Relaxed point defects in Ca2AlRh2 (Immm)

Each is one defect in a periodic cell, named by the atoms that it adds and removes. Nearby atoms may have rearranged, and its site needn't be the most stable one. Unless it was free, the lattice is the bulk crystal's, which may come from another functional.

One Ca vacancy (Al12Ca23Rh24), relaxed in r2SCAN:
59
Lattice="0 -5.8325 8.9857 0 0 17.9714 -11.6955 0 0" pbc="T T T"
Al -5.848 0 0.014
Ca -7.814 0 2.687
Ca -3.881 0 2.687
Al -7.81 -2.891 4.495
Al -3.886 -2.891 4.495
Al 0 -2.904 4.511
Rh -9.747 -1.382 4.518
Rh -5.848 -1.39 4.485
Rh -1.949 -1.382 4.518
Ca -7.804 0 6.314
Ca -3.892 0 6.314
Ca 0 0 6.271
Ca -9.739 -2.905 7.158
Ca -5.848 -2.911 7.196
Ca -1.956 -2.905 7.158
Rh 0 -4.309 8.83
Rh -7.815 -4.327 9.003
Rh -3.881 -4.327 9.003
Rh -7.807 -1.519 9.008
Rh -3.888 -1.519 9.008
Rh 0 -1.506 8.975
Al -9.748 0 9
Al -5.848 0 8.999
Al -1.948 0 9
Ca -9.831 -3.037 10.799
Ca -1.864 -3.037 10.799
Ca -5.848 -2.918 10.805
Ca -7.818 0 11.672
Ca -3.878 0 11.672
Ca 0 0 11.654
Rh -9.752 -1.419 13.446
Rh -1.943 -1.419 13.446
Rh -9.747 -4.451 13.504
Rh -1.949 -4.451 13.504
Rh -5.848 -4.443 13.471
Al -7.81 -2.941 13.481
Al -3.886 -2.941 13.481
Al 0 -2.929 13.497
Rh -5.848 -1.429 13.491
Ca 0 0 15.244
Ca -7.801 0 15.271
Ca -3.895 0 15.271
Ca -9.739 -2.927 16.144
Ca -1.956 -2.927 16.144
Ca -5.848 -2.922 16.181
Rh 0 -1.524 17.815
Rh -7.807 -4.314 17.994
Rh -3.888 -4.314 17.994
Rh 0 -4.326 17.961
Rh -7.815 -1.505 17.988
Rh -3.881 -1.505 17.988
Al -9.779 0 17.956
Al -1.917 0 17.956
Ca -5.848 -2.915 19.791
Ca -9.831 -2.796 19.785
Ca -1.864 -2.796 19.785
Rh -9.752 -4.413 22.432
Rh -1.943 -4.413 22.432
Rh -5.848 -4.404 22.476
